Relaxed structures from a DFT study of an adatom of Mo on free-standing monolayer 2H-MoS2

They can include metastable forms and reference structures, such as a clean host or a free molecule. Learned potentials proposed many of the starting structures, and made any amorphous part.

A slab (Mo37S72, charge -1, net moment 1 μB), relaxed in r2SCAN+rVV10:
109
Lattice="19.0338 0 0 -9.5169 16.4837 0 0 0 19" pbc="T T F"
S -0.004 1.818 7.341
S 3.175 1.831 7.322
S 6.351 1.834 7.315
S 9.526 1.832 7.322
S 12.699 1.821 7.34
S -1.59 4.566 7.328
S 1.583 4.578 7.314
S 4.763 4.583 7.314
S 7.937 4.585 7.321
S 11.107 4.58 7.327
S 14.278 4.573 7.328
S -3.178 7.323 7.32
S -0.006 7.323 7.313
S 3.17 7.327 7.314
S 6.352 7.336 7.332
S 9.514 7.338 7.339
S 12.686 7.33 7.327
S -4.772 10.077 7.328
S -1.592 10.07 7.313
S 1.585 10.073 7.318
S 4.762 10.078 7.34
S -6.359 12.824 7.342
S -3.174 12.818 7.315
S 0 12.818 7.315
S 3.18 12.822 7.342
S -7.921 15.573 7.348
S -4.757 15.569 7.323
S -1.579 15.569 7.316
S 1.6 15.568 7.333
S 15.869 1.806 7.356
S 7.932 10.083 7.369
S 11.084 10.092 7.356
S 6.364 12.831 7.426
S 7.938 15.518 7.45
S 4.769 15.562 7.372
S 9.476 12.852 7.451
Mo 0.055 0.006 8.914
Mo 3.188 0.009 8.892
Mo 6.353 0.002 8.871
Mo 9.519 0 8.877
Mo -1.582 2.746 8.9
Mo 7.936 2.749 8.873
Mo 11.106 2.748 8.883
Mo 1.592 2.758 8.877
Mo 4.765 2.752 8.87
Mo 14.278 2.752 8.893
Mo -3.172 5.495 8.88
Mo -0.002 5.495 8.872
Mo 3.17 5.495 8.868
Mo 6.346 5.495 8.876
Mo 9.52 5.496 8.882
Mo 12.692 5.496 8.882
Mo -4.757 8.242 8.88
Mo -1.589 8.24 8.87
Mo 1.579 8.238 8.869
Mo 4.747 8.233 8.881
Mo 7.929 8.24 8.907
Mo 11.109 8.241 8.892
Mo -6.344 10.993 8.9
Mo -3.173 10.987 8.873
Mo -0.007 10.984 8.87
Mo 3.159 10.981 8.891
Mo 6.337 10.956 8.924
Mo 9.5 10.972 8.935
Mo -4.747 13.736 8.878
Mo -1.586 13.734 8.869
Mo 1.573 13.73 8.882
Mo 4.729 13.744 8.927
Mo -7.899 13.781 8.915
Mo 3.172 16.482 8.909
Mo 6.324 16.478 8.937
Mo 7.898 13.719 9.013
S 3.185 1.848 10.433
S 6.35 1.834 10.425
S 9.516 1.832 10.432
S 12.686 1.841 10.449
S -1.583 4.588 10.438
S 1.588 4.588 10.428
S 4.757 4.581 10.425
S 7.931 4.577 10.431
S 11.106 4.58 10.437
S 14.278 4.588 10.441
S -3.169 7.328 10.433
S -0.004 7.325 10.427
S 3.159 7.317 10.428
S 6.333 7.315 10.442
S 9.523 7.318 10.448
S 12.698 7.323 10.441
S -4.75 10.071 10.439
S -1.589 10.069 10.427
S 1.568 10.062 10.432
S -3.164 12.817 10.429
S -0.014 12.812 10.43
S -4.737 15.571 10.434
S -1.585 15.565 10.426
S 1.572 15.563 10.443
S 0.025 1.858 10.45
S 15.855 1.853 10.461
S 4.726 10.039 10.452
S 7.922 10.052 10.492
S 11.116 10.056 10.461
S -6.311 12.829 10.451
S 3.128 12.808 10.453
S -7.892 15.591 10.482
S 4.738 15.57 10.494
S 6.17 12.715 10.652
S 9.683 12.767 10.7
S 7.971 15.744 10.699
Mo 7.908 13.727 11.687

A slab (Mo37S72, charge -1, net moment 3 μB), relaxed in r2SCAN+rVV10:
109
Lattice="19.0338 0 0 -9.5169 16.4837 0 0 0 19" pbc="T T F"
S 4.751 4.574 7.349
S 7.931 4.574 7.338
S 11.111 4.574 7.35
S 6.341 7.328 7.338
S 9.521 7.328 7.338
S 7.931 10.081 7.35
S 3.166 1.818 7.392
S 6.343 1.821 7.354
S 9.52 1.821 7.354
S 12.696 1.818 7.392
S 1.572 4.579 7.392
S 14.29 4.578 7.392
S -3.164 7.309 7.382
S -0.008 7.309 7.382
S 3.163 7.328 7.354
S 12.7 7.328 7.354
S -4.753 10.076 7.364
S -1.586 10.069 7.369
S 1.582 10.076 7.364
S 4.752 10.08 7.354
S 11.111 10.08 7.354
S -6.355 12.836 7.382
S -3.176 12.822 7.369
S 0.004 12.822 7.369
S 3.183 12.836 7.382
S 6.337 12.832 7.392
S 9.525 12.832 7.392
S -4.777 15.569 7.382
S -1.586 15.562 7.364
S 1.605 15.569 7.382
S -0.019 1.82 7.519
S 15.881 1.82 7.519
S -1.586 4.521 7.46
S -7.98 15.596 7.46
S 4.809 15.597 7.461
S 7.931 15.588 7.518
Mo 4.772 2.748 8.917
Mo 7.931 2.745 8.901
Mo 11.09 2.749 8.917
Mo 3.181 5.505 8.917
Mo 6.347 5.495 8.893
Mo 9.516 5.495 8.893
Mo 12.681 5.505 8.917
Mo -4.756 8.245 8.921
Mo -1.586 8.245 8.934
Mo 1.584 8.245 8.921
Mo 4.757 8.242 8.901
Mo 7.931 8.239 8.893
Mo 11.105 8.242 8.901
Mo -6.34 10.989 8.92
Mo -3.17 10.99 8.922
Mo -0.001 10.99 8.922
Mo 3.168 10.989 8.921
Mo 6.34 10.976 8.917
Mo 9.523 10.976 8.917
Mo -4.755 13.734 8.934
Mo -1.586 13.734 8.922
Mo 1.584 13.734 8.934
Mo -3.17 16.479 8.92
Mo -0.002 16.479 8.921
Mo 3.185 0 8.965
Mo 12.678 0 8.966
Mo 1.632 2.772 8.961
Mo 14.231 2.772 8.961
Mo -3.178 5.504 8.966
Mo 0.006 5.504 8.966
Mo -7.925 13.726 8.965
Mo 4.753 13.726 8.966
Mo 7.931 13.684 8.961
Mo 15.872 0.004 9.075
Mo 19.025 0.004 9.074
Mo 17.448 2.739 9.075
S 7.931 4.582 10.449
S 6.348 7.324 10.449
S 9.514 7.324 10.449
S 3.227 1.844 10.504
S 6.359 1.834 10.467
S 9.503 1.834 10.467
S 12.635 1.844 10.505
S 1.625 4.618 10.504
S 4.776 4.589 10.462
S 11.086 4.589 10.463
S 14.237 4.618 10.504
S -3.177 7.349 10.497
S 0.005 7.349 10.497
S 3.183 7.336 10.467
S 12.68 7.336 10.467
S -4.757 10.074 10.477
S -1.586 10.08 10.482
S 1.585 10.074 10.477
S 4.754 10.059 10.467
S 7.931 10.052 10.463
S 11.108 10.059 10.467
S -6.326 12.804 10.497
S -3.166 12.817 10.482
S -0.005 12.817 10.482
S 3.155 12.804 10.497
S 6.329 12.767 10.505
S 9.534 12.767 10.504
S -4.735 15.56 10.497
S -1.586 15.566 10.477
S 1.564 15.56 10.497
S -1.586 4.621 10.555
S -7.894 15.547 10.554
S 4.722 15.546 10.554
S 0.177 1.934 10.726
S 15.685 1.934 10.728
S 7.931 15.365 10.725
Mo 17.448 0.916 11.662

A slab (Mo37S72, charge -1, net moment 3 μB), relaxed in r2SCAN+rVV10:
109
Lattice="19.0338 0 0 -9.5169 16.4837 0 0 0 19" pbc="T T F"
S 7.931 15.728 7.604
S 0.017 1.833 7.743
S 3.178 1.846 7.742
S 12.684 1.846 7.742
S 15.845 1.833 7.743
S 6.349 1.876 7.726
S 9.513 1.876 7.726
S -1.586 4.555 7.736
S 1.595 4.569 7.747
S 14.267 4.57 7.747
S -3.175 7.294 7.72
S 0.003 7.293 7.72
S -4.751 10.041 7.711
S -1.586 10.036 7.68
S 1.579 10.041 7.711
S -6.318 12.806 7.748
S -3.158 12.805 7.659
S -0.014 12.805 7.659
S 3.146 12.806 7.748
S -4.755 15.595 7.696
S -1.586 15.598 7.679
S 1.583 15.595 7.696
S 4.778 4.613 7.768
S 7.931 4.634 7.781
S 11.084 4.613 7.768
S 3.184 7.317 7.762
S 12.678 7.318 7.762
S 6.379 7.383 7.829
S 9.483 7.383 7.829
S 4.749 10.064 7.806
S 11.113 10.064 7.806
S 6.214 12.751 7.79
S 9.648 12.751 7.791
S -7.913 15.531 7.767
S 4.741 15.531 7.767
S 7.931 10.169 7.955
Mo 7.931 13.771 8.985
Mo -3.151 10.973 9.236
Mo -0.021 10.974 9.236
Mo -4.695 13.743 9.234
Mo -1.586 13.738 9.212
Mo 1.523 13.743 9.234
Mo 3.192 0.005 9.284
Mo 6.353 0.018 9.251
Mo 9.509 0.019 9.251
Mo 12.67 0.005 9.284
Mo 1.59 2.744 9.304
Mo 14.272 2.744 9.304
Mo 17.448 2.732 9.296
Mo 4.766 2.763 9.299
Mo 7.931 2.771 9.299
Mo 11.096 2.763 9.299
Mo -0.003 5.477 9.292
Mo 3.165 5.489 9.316
Mo 12.697 5.489 9.316
Mo 15.865 5.477 9.292
Mo -4.736 8.223 9.287
Mo -1.586 8.22 9.262
Mo 1.564 8.224 9.287
Mo -6.276 10.964 9.311
Mo 3.105 10.964 9.311
Mo -9.512 16.475 9.281
Mo 6.34 16.475 9.281
Mo 6.347 5.524 9.351
Mo 9.515 5.524 9.351
Mo 4.731 8.235 9.354
Mo 11.131 8.235 9.354
Mo 7.931 8.294 9.418
Mo -7.835 13.712 9.378
Mo 4.663 13.712 9.378
Mo 6.201 11.007 9.466
Mo 9.661 11.007 9.467
S 3.186 1.829 10.85
S 6.351 1.827 10.837
S 9.511 1.827 10.837
S 12.676 1.829 10.85
S -3.152 7.312 10.838
S -0.02 7.312 10.838
S -4.683 10.056 10.838
S -1.586 10.063 10.801
S 1.511 10.056 10.838
S -6.158 12.818 10.837
S -3.127 12.816 10.782
S -0.045 12.816 10.782
S 2.986 12.819 10.837
S 7.931 15.397 10.773
S -4.722 15.569 10.811
S -1.586 15.563 10.788
S 1.55 15.569 10.811
S -0.003 1.808 10.852
S 15.865 1.808 10.852
S -1.586 4.561 10.85
S 1.574 4.567 10.862
S 4.751 4.577 10.877
S 7.931 4.58 10.888
S 11.111 4.577 10.877
S 14.289 4.567 10.862
S 3.125 7.307 10.875
S 6.329 7.345 10.933
S 9.533 7.345 10.933
S 12.737 7.307 10.875
S 4.619 10.015 10.935
S 11.243 10.015 10.935
S -7.905 15.591 10.854
S 4.733 15.591 10.854
S 7.931 10.278 11.026
Mo 7.931 12.85 11.121
S 5.675 12.665 11.395
S 10.187 12.667 11.396

A slab (Mo37S72, charge -1, net moment 5 μB), relaxed in r2SCAN+rVV10:
109
Lattice="19.0338 0 0 -9.5169 16.4837 0 0 0 19" pbc="T T F"
S -0.004 1.83 7.231
S 3.175 1.833 7.22
S 6.35 1.834 7.22
S 9.524 1.833 7.23
S 12.696 1.827 7.246
S -1.59 4.572 7.235
S 1.583 4.582 7.22
S 4.762 4.582 7.222
S 7.937 4.583 7.23
S 11.107 4.58 7.237
S 14.277 4.576 7.241
S -3.176 7.324 7.233
S -0.004 7.325 7.225
S 3.17 7.326 7.224
S 6.352 7.331 7.237
S 9.518 7.333 7.245
S 12.688 7.328 7.241
S -4.766 10.073 7.236
S -1.59 10.071 7.226
S 1.586 10.074 7.228
S 4.762 10.073 7.241
S -6.349 12.818 7.233
S -3.171 12.816 7.222
S -0.001 12.819 7.226
S 3.175 12.824 7.242
S -7.915 15.576 7.209
S -4.755 15.568 7.221
S -1.581 15.569 7.223
S 1.595 15.57 7.239
S 15.862 1.82 7.254
S 7.934 10.077 7.257
S 11.094 10.08 7.255
S 6.349 12.823 7.295
S 9.499 12.827 7.292
S 7.928 15.549 7.291
S 4.765 15.568 7.259
Mo 3.176 0.002 8.781
Mo 6.35 0.002 8.775
Mo 9.515 0.001 8.785
Mo 12.691 -0.001 8.807
Mo 15.848 0 8.825
Mo -1.585 2.747 8.797
Mo 7.933 2.748 8.781
Mo 11.103 2.75 8.792
Mo 1.59 2.754 8.774
Mo 4.763 2.75 8.774
Mo 14.278 2.751 8.801
Mo -3.169 5.496 8.791
Mo -0.001 5.495 8.781
Mo 3.172 5.493 8.776
Mo 6.345 5.492 8.783
Mo 9.52 5.493 8.792
Mo 12.69 5.495 8.795
Mo -4.756 8.243 8.792
Mo -1.587 8.241 8.783
Mo 1.582 8.24 8.78
Mo 4.751 8.234 8.787
Mo 7.931 8.243 8.805
Mo 11.107 8.241 8.801
Mo -6.345 10.99 8.799
Mo -3.172 10.987 8.783
Mo -0.004 10.986 8.781
Mo 3.164 10.984 8.793
Mo 6.343 10.961 8.813
Mo 9.509 10.976 8.823
Mo -4.751 13.736 8.776
Mo -1.588 13.736 8.778
Mo 1.576 13.733 8.788
Mo 4.735 13.747 8.816
Mo 7.925 13.733 8.84
Mo -7.919 13.784 8.779
Mo -9.469 16.471 8.777
S 0.02 1.829 10.333
S 3.178 1.838 10.33
S 6.344 1.831 10.331
S 9.513 1.831 10.34
S -1.58 4.582 10.344
S 1.587 4.579 10.333
S 4.757 4.576 10.333
S 7.929 4.575 10.34
S 11.104 4.579 10.348
S -3.168 7.328 10.346
S -0.001 7.325 10.337
S 3.164 7.318 10.336
S 6.337 7.316 10.345
S -4.753 10.077 10.346
S -1.587 10.072 10.338
S 1.576 10.066 10.339
S -6.338 12.839 10.335
S -3.172 12.821 10.335
S -0.011 12.816 10.338
S -4.75 15.569 10.331
S -1.589 15.567 10.334
S 1.574 15.565 10.347
S 12.686 1.838 10.354
S 15.862 1.846 10.364
S 14.279 4.585 10.351
S 9.52 7.319 10.353
S 12.696 7.326 10.352
S 4.736 10.049 10.352
S 7.927 10.058 10.378
S 11.114 10.067 10.364
S 3.141 12.812 10.353
S -7.91 15.581 10.364
S 4.745 15.572 10.379
S 6.241 12.757 10.46
S 9.578 12.814 10.491
S 7.959 15.631 10.488
Mo 7.911 13.731 11.791

A slab (Mo37S72, charge -1, net moment 3 μB), relaxed in HSE06:
109
Lattice="18.902 0 0 -9.451 16.3696 0 0 0 19" pbc="T T F"
S -0.003 1.801 7.342
S 3.147 1.82 7.321
S 6.3 1.828 7.309
S 9.452 1.827 7.309
S 12.606 1.819 7.323
S 15.756 1.8 7.343
S -1.575 4.533 7.324
S 1.574 4.545 7.318
S 14.178 4.545 7.319
S 4.728 4.556 7.32
S 7.876 4.561 7.322
S 11.024 4.555 7.32
S -3.151 7.269 7.311
S 0.001 7.269 7.311
S 3.155 7.279 7.322
S 6.309 7.293 7.345
S 9.443 7.293 7.345
S 12.597 7.279 7.322
S -4.733 10.001 7.314
S -1.575 9.996 7.301
S 1.583 10.001 7.315
S -6.306 12.729 7.324
S -3.15 12.727 7.297
S 0 12.727 7.297
S 3.156 12.728 7.326
S -7.875 15.462 7.341
S -4.729 15.465 7.311
S -1.574 15.465 7.299
S 1.581 15.464 7.312
S 4.727 15.461 7.345
S 4.745 10.016 7.357
S 7.876 10.023 7.397
S 11.006 10.017 7.356
S 6.335 12.746 7.441
S 9.416 12.747 7.439
S 7.876 15.418 7.424
Mo -3.146 10.909 8.849
Mo -0.005 10.909 8.85
Mo -1.575 13.64 8.842
Mo 3.161 0.005 8.876
Mo 6.305 0.003 8.85
Mo 9.448 0.003 8.851
Mo 12.592 0.005 8.877
Mo -1.575 2.725 8.885
Mo 1.577 2.735 8.872
Mo 4.728 2.733 8.862
Mo 7.876 2.733 8.859
Mo 11.024 2.733 8.863
Mo 14.176 2.734 8.873
Mo -3.149 5.456 8.865
Mo -0.001 5.456 8.865
Mo 3.148 5.457 8.866
Mo 6.3 5.46 8.875
Mo 9.452 5.46 8.875
Mo 12.604 5.457 8.867
Mo -4.72 8.182 8.862
Mo -1.575 8.182 8.855
Mo 1.57 8.182 8.862
Mo 4.716 8.181 8.886
Mo 7.876 8.186 8.913
Mo 11.036 8.182 8.886
Mo -6.29 10.911 8.881
Mo 3.139 10.91 8.882
Mo 6.293 10.893 8.947
Mo 9.457 10.894 8.946
Mo -4.71 13.639 8.853
Mo 1.56 13.639 8.855
Mo -7.831 13.665 8.896
Mo 4.681 13.662 8.9
Mo -9.413 16.364 8.902
Mo 6.266 16.364 8.905
Mo 7.876 13.641 9.006
S 0.013 1.831 10.43
S 3.16 1.828 10.415
S 6.304 1.818 10.403
S 9.448 1.818 10.403
S 12.593 1.828 10.417
S 15.74 1.832 10.432
S 4.723 4.546 10.414
S 7.876 4.543 10.416
S 11.03 4.546 10.414
S -1.575 4.553 10.418
S 1.574 4.553 10.416
S 14.179 4.553 10.416
S -3.145 7.276 10.408
S -0.006 7.276 10.408
S 3.134 7.269 10.419
S 6.289 7.264 10.438
S 9.464 7.265 10.438
S 12.618 7.269 10.419
S -4.706 10 10.411
S -1.575 10.002 10.398
S 1.555 9.999 10.411
S 11.066 9.979 10.449
S -6.251 12.734 10.423
S -3.137 12.729 10.395
S -0.014 12.728 10.396
S 3.099 12.732 10.425
S -4.706 15.459 10.405
S -1.575 15.457 10.393
S 1.556 15.459 10.406
S 4.685 9.978 10.45
S 7.876 9.985 10.49
S -7.84 15.472 10.452
S 4.691 15.471 10.454
S 9.67 12.665 10.649
S 7.877 15.537 10.586
S 6.077 12.661 10.652
Mo 7.874 13.544 11.703

A slab (Mo37S72, charge -1, net moment 1 μB), relaxed in HSE06:
109
Lattice="18.902 0 0 -9.451 16.3696 0 0 0 19" pbc="T T F"
S -0.004 1.804 7.343
S 3.153 1.818 7.322
S 6.307 1.822 7.315
S 9.46 1.82 7.322
S 12.611 1.81 7.342
S -1.579 4.533 7.329
S 1.571 4.546 7.313
S 11.03 4.548 7.328
S 14.178 4.541 7.33
S 4.73 4.551 7.314
S 7.882 4.553 7.321
S -3.156 7.272 7.321
S -0.006 7.272 7.313
S 3.148 7.275 7.313
S 6.309 7.285 7.332
S 9.449 7.287 7.34
S 12.597 7.28 7.329
S -4.74 10.008 7.33
S -1.582 10.001 7.314
S 1.575 10.004 7.318
S 4.731 10.008 7.341
S -6.316 12.736 7.344
S -3.153 12.729 7.315
S -0.001 12.73 7.315
S 3.158 12.735 7.344
S -7.867 15.465 7.349
S -4.724 15.461 7.323
S -1.569 15.461 7.316
S 1.589 15.462 7.335
S 15.758 1.792 7.36
S 7.878 10.014 7.373
S 11.006 10.023 7.359
S 6.322 12.744 7.432
S 4.737 15.455 7.376
S 9.405 12.764 7.454
S 7.88 15.406 7.453
Mo 0.057 0.004 8.907
Mo 3.166 0.009 8.884
Mo 6.309 0.002 8.862
Mo 9.452 0 8.869
Mo 12.599 0 8.903
Mo -1.572 2.727 8.894
Mo 1.581 2.739 8.869
Mo 4.732 2.733 8.862
Mo 7.88 2.73 8.865
Mo 11.029 2.73 8.876
Mo 14.179 2.733 8.888
Mo -3.15 5.457 8.873
Mo -0.001 5.457 8.864
Mo 3.148 5.457 8.859
Mo 6.302 5.457 8.868
Mo 9.454 5.457 8.875
Mo 12.604 5.458 8.875
Mo -4.725 8.185 8.873
Mo -1.579 8.183 8.862
Mo 1.568 8.18 8.861
Mo 4.713 8.174 8.873
Mo 7.875 8.181 8.9
Mo 11.031 8.184 8.887
Mo -6.302 10.917 8.894
Mo -3.151 10.911 8.865
Mo -0.007 10.909 8.862
Mo 3.138 10.905 8.883
Mo 6.293 10.876 8.919
Mo 9.435 10.895 8.931
Mo -4.714 13.641 8.87
Mo -1.576 13.639 8.861
Mo 1.561 13.635 8.875
Mo -7.846 13.689 8.908
Mo 4.691 13.65 8.922
Mo 6.28 16.367 8.934
Mo 7.845 13.625 9.02
S 0.027 1.843 10.434
S 3.163 1.836 10.417
S 6.305 1.821 10.409
S 9.449 1.819 10.416
S 12.597 1.829 10.435
S 15.745 1.842 10.45
S 4.724 4.549 10.409
S 7.875 4.545 10.415
S 11.028 4.548 10.422
S -1.571 4.557 10.423
S 1.577 4.556 10.412
S 14.179 4.557 10.426
S -3.147 7.277 10.417
S -0.004 7.275 10.41
S 3.136 7.266 10.412
S 6.288 7.263 10.426
S 9.458 7.266 10.433
S 12.61 7.273 10.426
S -4.717 10.002 10.423
S -1.578 10 10.411
S 1.557 9.992 10.415
S 4.692 9.968 10.436
S 11.04 9.987 10.448
S -6.269 12.743 10.435
S -3.142 12.729 10.413
S -0.015 12.724 10.413
S 3.103 12.719 10.438
S -4.704 15.463 10.418
S -1.574 15.458 10.41
S 1.559 15.455 10.428
S 7.867 9.98 10.477
S -7.836 15.484 10.466
S 4.703 15.464 10.479
S 6.121 12.624 10.626
S 9.619 12.682 10.687
S 7.921 15.638 10.685
Mo 7.853 13.634 11.687

A slab (Mo37S72, charge -1, net moment 3 μB), relaxed in HSE06:
109
Lattice="18.902 0 0 -9.451 16.3696 0 0 0 19" pbc="T T F"
S 4.718 4.543 7.349
S 7.876 4.543 7.337
S 11.034 4.543 7.349
S 6.296 7.278 7.337
S 9.455 7.278 7.337
S 7.876 10.013 7.349
S 3.142 1.807 7.395
S 6.297 1.81 7.354
S 9.455 1.81 7.354
S 12.61 1.807 7.395
S 1.56 4.546 7.395
S 14.192 4.546 7.395
S -3.142 7.257 7.383
S -0.008 7.257 7.383
S 3.14 7.278 7.354
S 12.612 7.278 7.354
S -4.721 10.007 7.363
S -1.575 9.999 7.369
S 1.571 10.007 7.363
S 4.719 10.012 7.354
S 11.033 10.012 7.353
S -6.313 12.749 7.383
S -3.155 12.735 7.369
S 0.005 12.735 7.369
S 3.163 12.749 7.383
S 6.294 12.746 7.395
S 9.458 12.746 7.395
S -4.745 15.463 7.383
S -1.575 15.456 7.363
S 1.595 15.463 7.383
S -0.021 1.808 7.523
S 15.773 1.808 7.524
S -1.575 4.485 7.467
S -7.93 15.492 7.466
S 4.779 15.492 7.466
S 7.876 15.484 7.522
Mo 4.739 2.731 8.909
Mo 7.876 2.727 8.891
Mo 11.013 2.731 8.909
Mo 3.159 5.467 8.909
Mo 6.303 5.458 8.884
Mo 9.449 5.458 8.884
Mo 12.593 5.468 8.909
Mo -4.723 8.189 8.912
Mo -1.575 8.188 8.926
Mo 1.573 8.189 8.912
Mo 4.724 8.186 8.891
Mo 7.876 8.183 8.883
Mo 11.028 8.186 8.891
Mo -6.296 10.914 8.912
Mo -3.149 10.914 8.913
Mo -0.001 10.914 8.913
Mo 3.146 10.914 8.912
Mo 6.296 10.901 8.909
Mo 9.456 10.901 8.909
Mo -4.723 13.641 8.926
Mo -1.575 13.641 8.913
Mo 1.573 13.641 8.926
Mo -3.148 16.367 8.912
Mo -0.002 16.366 8.912
Mo 3.162 0.003 8.959
Mo 12.59 0.002 8.959
Mo 1.618 2.753 8.958
Mo 14.134 2.753 8.958
Mo -3.157 5.467 8.959
Mo 0.007 5.466 8.959
Mo -7.871 13.631 8.959
Mo 4.721 13.631 8.959
Mo 7.876 13.592 8.958
Mo 15.765 0.007 9.073
Mo 18.888 0.007 9.073
Mo 17.327 2.715 9.074
S 4.744 4.559 10.446
S 7.876 4.552 10.43
S 11.008 4.559 10.446
S 3.161 7.287 10.45
S 6.304 7.274 10.43
S 9.448 7.274 10.43
S 4.721 9.99 10.45
S 7.876 9.983 10.445
S 11.03 9.99 10.45
S 3.206 1.834 10.49
S 6.316 1.823 10.45
S 9.436 1.823 10.45
S 12.546 1.833 10.491
S -1.575 4.592 10.539
S 1.615 4.588 10.49
S 14.137 4.588 10.49
S -3.156 7.3 10.481
S 0.006 7.3 10.481
S 12.591 7.287 10.45
S -4.724 10.005 10.46
S -1.575 10.011 10.464
S 1.574 10.005 10.46
S -6.283 12.716 10.481
S -3.144 12.729 10.464
S -0.006 12.729 10.464
S 3.133 12.716 10.481
S 6.285 12.678 10.49
S 9.467 12.678 10.49
S -7.838 15.439 10.538
S 4.688 15.439 10.538
S -4.702 15.454 10.481
S -1.575 15.459 10.46
S 1.552 15.454 10.481
S 0.184 1.926 10.722
S 15.568 1.927 10.723
S 7.876 15.248 10.72
Mo 17.326 0.91 11.663

A slab (Mo37S72, charge -1, net moment 5 μB), relaxed in HSE06:
109
Lattice="18.902 0 0 -9.451 16.3696 0 0 0 19" pbc="T T F"
S 0 1.81 7.032
S 3.15 1.816 7.022
S 6.301 1.819 7.017
S 9.45 1.819 7.017
S 12.601 1.816 7.023
S 15.751 1.81 7.033
S -1.575 4.54 7.022
S 1.576 4.545 7.019
S 4.725 4.547 7.017
S 7.876 4.546 7.017
S 11.027 4.548 7.018
S 14.175 4.545 7.02
S -3.151 7.275 7.017
S 0 7.275 7.017
S 3.153 7.275 7.019
S 6.303 7.277 7.023
S 9.448 7.276 7.023
S 12.599 7.275 7.02
S -4.732 10.007 7.022
S -1.575 10.003 7.017
S 1.581 10.007 7.022
S 4.733 10.008 7.033
S 7.876 10.003 7.039
S 11.018 10.008 7.033
S -6.309 12.736 7.033
S -3.152 12.734 7.019
S 0.001 12.733 7.019
S 3.158 12.736 7.032
S -7.876 15.46 7.038
S -4.728 15.461 7.023
S -1.575 15.459 7.017
S 1.577 15.462 7.023
S 4.725 15.46 7.038
S 6.312 12.739 7.065
S 9.439 12.738 7.065
S 7.876 15.446 7.065
Mo 0.012 0.002 8.59
Mo 3.156 0.003 8.573
Mo 6.303 0.001 8.563
Mo 9.449 0.001 8.563
Mo 12.595 0.003 8.573
Mo 15.74 0.002 8.59
Mo -1.575 2.727 8.574
Mo 1.578 2.73 8.569
Mo 4.727 2.73 8.563
Mo 7.876 2.728 8.561
Mo 11.024 2.729 8.564
Mo 14.174 2.73 8.57
Mo -3.151 5.456 8.564
Mo 0 5.456 8.563
Mo 3.151 5.456 8.563
Mo 6.3 5.454 8.564
Mo 9.451 5.454 8.564
Mo 12.601 5.456 8.564
Mo -4.726 8.184 8.564
Mo -1.575 8.185 8.561
Mo 1.575 8.185 8.563
Mo 4.725 8.181 8.569
Mo 7.876 8.177 8.574
Mo 11.026 8.181 8.57
Mo -6.302 10.914 8.575
Mo -3.151 10.913 8.563
Mo 0 10.913 8.563
Mo 3.151 10.914 8.574
Mo 6.304 10.902 8.59
Mo 9.447 10.901 8.59
Mo -4.723 13.643 8.569
Mo -1.575 13.642 8.563
Mo 1.572 13.643 8.569
Mo 7.876 13.641 8.622
Mo -7.868 13.65 8.59
Mo 4.717 13.65 8.59
S 0.005 1.834 10.123
S 3.157 1.824 10.114
S 6.303 1.821 10.107
S 9.447 1.82 10.108
S 12.595 1.824 10.114
S 15.747 1.834 10.123
S 4.724 4.547 10.108
S 7.875 4.543 10.108
S 11.027 4.547 10.109
S -1.575 4.55 10.111
S 1.577 4.552 10.11
S 14.174 4.551 10.11
S -3.148 7.277 10.107
S -0.002 7.276 10.107
S 3.147 7.271 10.11
S 6.299 7.267 10.114
S 9.452 7.267 10.115
S 12.604 7.271 10.111
S -4.723 10.002 10.111
S -1.575 10.001 10.107
S 1.572 10.002 10.111
S 4.715 9.992 10.123
S 7.876 9.981 10.135
S 11.036 9.992 10.124
S -6.285 12.729 10.123
S -3.145 12.731 10.11
S -0.005 12.731 10.11
S 3.135 12.728 10.123
S -7.857 15.472 10.135
S -4.718 15.463 10.114
S -1.575 15.459 10.109
S 1.567 15.463 10.114
S 4.706 15.471 10.135
S 6.267 12.713 10.172
S 9.483 12.713 10.172
S 7.876 15.498 10.172
Mo 7.877 13.639 11.983
